Relaxed structures from a DFT study of CeO2 (Fm-3m); fluorite-type structure, in shear on (111) along [11-2]

They can include metastable forms, forms that only their symmetry keeps from distorting, and reference structures, such as a clean host or a free molecule. Many lattices were held, and may come from another functional.

The crystal (CeO2), relaxed in r2SCAN with its shear strain held at 1.4% and its other strains free:
{"group": "C2/m", "cell": {"a": 6.637, "b": 3.835, "c": 3.877, "beta": 125.33}, "sites": [["Ce", "2a", 0, 0, 0], ["O", "4i", 0.2498, 0, 0.7496]]}

The crystal (CeO2), relaxed in r2SCAN with its shear strain held at 3.5% and its other strains free:
{"group": "C2/m", "cell": {"a": 6.606, "b": 3.817, "c": 3.924, "beta": 125.5}, "sites": [["Ce", "2a", 0, 0, 0], ["O", "4i", 0.2494, 0, 0.7491]]}

The crystal (CeO2), relaxed in r2SCAN with its shear strain held at 7% and its other strains free:
{"group": "C2/m", "cell": {"a": 6.571, "b": 3.786, "c": 4.01, "beta": 125.96}, "sites": [["Ce", "2a", 0, 0, 0], ["O", "4i", 0.2488, 0, 0.7486]]}

The crystal (CeO2), relaxed in r2SCAN with its shear strain held at 10.5% and its other strains free:
{"group": "C2/m", "cell": {"a": 6.554, "b": 3.754, "c": 4.102, "beta": 126.6}, "sites": [["Ce", "2a", 0, 0, 0], ["O", "4i", 0.248, 0, 0.7484]]}

The crystal (CeO2), relaxed in r2SCAN with its shear strain held at 14% and its other strains free:
{"group": "C2/m", "cell": {"a": 6.555, "b": 3.723, "c": 4.199, "beta": 127.38}, "sites": [["Ce", "2a", 0, 0, 0], ["O", "4i", 0.2473, 0, 0.7485]]}

The crystal (CeO2), relaxed in r2SCAN with its shear strain held at 17.5% and its other strains free:
{"group": "C2/m", "cell": {"a": 6.563, "b": 3.696, "c": 4.3, "beta": 128.17}, "sites": [["Ce", "2a", 0, 0, 0], ["O", "4i", 0.2465, 0, 0.7487]]}

The crystal (CeO2), relaxed in r2SCAN with its shear strain held at 21% and its other strains free:
{"group": "C2/m", "cell": {"a": 6.581, "b": 3.67, "c": 4.403, "beta": 128.99}, "sites": [["Ce", "2a", 0, 0, 0], ["O", "4i", 0.2458, 0, 0.7494]]}

The crystal (CeO2), relaxed in r2SCAN with its shear strain held at 24.5% and its other strains free:
{"group": "C2/m", "cell": {"a": 6.601, "b": 3.647, "c": 4.509, "beta": 129.76}, "sites": [["Ce", "2a", 0, 0, 0], ["O", "4i", 0.2451, 0, 0.7506]]}

The crystal (CeO2), relaxed in r2SCAN with its shear strain held at 31.5% and its other strains free:
{"group": "C2/m", "cell": {"a": 6.583, "b": 3.613, "c": 4.73, "beta": 130.18}, "sites": [["Ce", "2a", 0, 0, 0], ["O", "4i", 0.2438, 0, 0.7599]]}

The crystal (CeO2), relaxed in r2SCAN with its shear strain held at 28% and its other strains free:
{"group": "C2/m", "cell": {"a": 6.609, "b": 3.628, "c": 4.618, "beta": 130.23}, "sites": [["Ce", "2a", 0, 0, 0], ["O", "4i", 0.2445, 0, 0.7539]]}

The crystal (CeO2), relaxed in r2SCAN with its shear strain held at 35% and its other strains free:
{"group": "C2/m", "cell": {"a": 6.49, "b": 3.605, "c": 4.863, "beta": 128.89}, "sites": [["Ce", "2a", 0, 0, 0], ["O", "4i", 0.243, 0, 0.7708]]}

The crystal (CeO2), relaxed in PBEsol with its shear strain held at 1.4% and its other strains free:
{"group": "C2/m", "cell": {"a": 6.589, "b": 3.809, "c": 3.848, "beta": 125.35}, "sites": [["Ce", "2a", 0, 0, 0], ["O", "4i", 0.2497, 0, 0.7495]]}

The crystal (CeO2), relaxed in PBEsol with its shear strain held at 3.5% and its other strains free:
{"group": "C2/m", "cell": {"a": 6.557, "b": 3.793, "c": 3.895, "beta": 125.54}, "sites": [["Ce", "2a", 0, 0, 0], ["O", "4i", 0.2492, 0, 0.7488]]}

The crystal (CeO2), relaxed in PBEsol with its shear strain held at 7% and its other strains free:
{"group": "C2/m", "cell": {"a": 6.52, "b": 3.765, "c": 3.978, "beta": 126.02}, "sites": [["Ce", "2a", 0, 0, 0], ["O", "4i", 0.2485, 0, 0.7481]]}

The crystal (CeO2), relaxed in PBEsol with its shear strain held at 10.5% and its other strains free:
{"group": "C2/m", "cell": {"a": 6.503, "b": 3.736, "c": 4.067, "beta": 126.7}, "sites": [["Ce", "2a", 0, 0, 0], ["O", "4i", 0.2476, 0, 0.7477]]}

The crystal (CeO2), relaxed in PBEsol with its shear strain held at 14% and its other strains free:
{"group": "C2/m", "cell": {"a": 6.5, "b": 3.709, "c": 4.162, "beta": 127.49}, "sites": [["Ce", "2a", 0, 0, 0], ["O", "4i", 0.2466, 0, 0.7474]]}

The crystal (CeO2), relaxed in PBEsol with its shear strain held at 17.5% and its other strains free:
{"group": "C2/m", "cell": {"a": 6.507, "b": 3.683, "c": 4.26, "beta": 128.3}, "sites": [["Ce", "2a", 0, 0, 0], ["O", "4i", 0.2457, 0, 0.7476]]}

The crystal (CeO2), relaxed in PBEsol with its shear strain held at 21% and its other strains free:
{"group": "C2/m", "cell": {"a": 6.522, "b": 3.659, "c": 4.361, "beta": 129.12}, "sites": [["Ce", "2a", 0, 0, 0], ["O", "4i", 0.2448, 0, 0.7481]]}

The crystal (CeO2), relaxed in PBEsol with its shear strain held at 24.5% and its other strains free:
{"group": "C2/m", "cell": {"a": 6.54, "b": 3.638, "c": 4.464, "beta": 129.9}, "sites": [["Ce", "2a", 0, 0, 0], ["O", "4i", 0.244, 0, 0.7494]]}

The crystal (CeO2), relaxed in PBEsol with its shear strain held at 31.5% and its other strains free:
{"group": "C2/m", "cell": {"a": 6.512, "b": 3.604, "c": 4.683, "beta": 130.18}, "sites": [["Ce", "2a", 0, 0, 0], ["O", "4i", 0.2426, 0, 0.76]]}

The crystal (CeO2), relaxed in PBEsol with its shear strain held at 28% and its other strains free:
{"group": "C2/m", "cell": {"a": 6.546, "b": 3.618, "c": 4.571, "beta": 130.36}, "sites": [["Ce", "2a", 0, 0, 0], ["O", "4i", 0.2433, 0, 0.7529]]}

The crystal (CeO2), relaxed in RPBE with its shear strain held at 1.4% and its other strains free:
{"group": "C2/m", "cell": {"a": 6.722, "b": 3.88, "c": 3.927, "beta": 125.29}, "sites": [["Ce", "2a", 0, 0, 0], ["O", "4i", 0.2499, 0, 0.7499]]}

The crystal (CeO2), relaxed in RPBE with its shear strain held at 3.5% and its other strains free:
{"group": "C2/m", "cell": {"a": 6.692, "b": 3.858, "c": 3.977, "beta": 125.41}, "sites": [["Ce", "2a", 0, 0, 0], ["O", "4i", 0.2498, 0, 0.7499]]}

The crystal (CeO2), relaxed in RPBE with its shear strain held at 7% and its other strains free:
{"group": "C2/m", "cell": {"a": 6.659, "b": 3.82, "c": 4.068, "beta": 125.77}, "sites": [["Ce", "2a", 0, 0, 0], ["O", "4i", 0.2495, 0, 0.7502]]}

The crystal (CeO2), relaxed in RPBE with its shear strain held at 10.5% and its other strains free:
{"group": "C2/m", "cell": {"a": 6.645, "b": 3.783, "c": 4.166, "beta": 126.31}, "sites": [["Ce", "2a", 0, 0, 0], ["O", "4i", 0.2492, 0, 0.7508]]}

The crystal (CeO2), relaxed in RPBE with its shear strain held at 14% and its other strains free:
{"group": "C2/m", "cell": {"a": 6.642, "b": 3.749, "c": 4.269, "beta": 126.87}, "sites": [["Ce", "2a", 0, 0, 0], ["O", "4i", 0.2488, 0, 0.7518]]}

The crystal (CeO2), relaxed in RPBE with its shear strain held at 17.5% and its other strains free:
{"group": "C2/m", "cell": {"a": 6.646, "b": 3.717, "c": 4.376, "beta": 127.44}, "sites": [["Ce", "2a", 0, 0, 0], ["O", "4i", 0.2484, 0, 0.7534]]}

The crystal (CeO2), relaxed in RPBE with its shear strain held at 24.5% and its other strains free:
{"group": "C2/m", "cell": {"a": 6.6, "b": 3.669, "c": 4.605, "beta": 127.33}, "sites": [["Ce", "2a", 0, 0, 0], ["O", "4i", 0.2481, 0, 0.7622]]}

The crystal (CeO2), relaxed in RPBE with its shear strain held at 21% and its other strains free:
{"group": "C2/m", "cell": {"a": 6.635, "b": 3.691, "c": 4.487, "beta": 127.65}, "sites": [["Ce", "2a", 0, 0, 0], ["O", "4i", 0.2482, 0, 0.7565]]}

The crystal (CeO2), relaxed in RPBE with its shear strain held at 28% and its other strains free:
{"group": "C2/m", "cell": {"a": 6.508, "b": 3.656, "c": 4.755, "beta": 125.53}, "sites": [["Ce", "2a", 0, 0, 0], ["O", "4i", 0.2489, 0, 0.773]]}
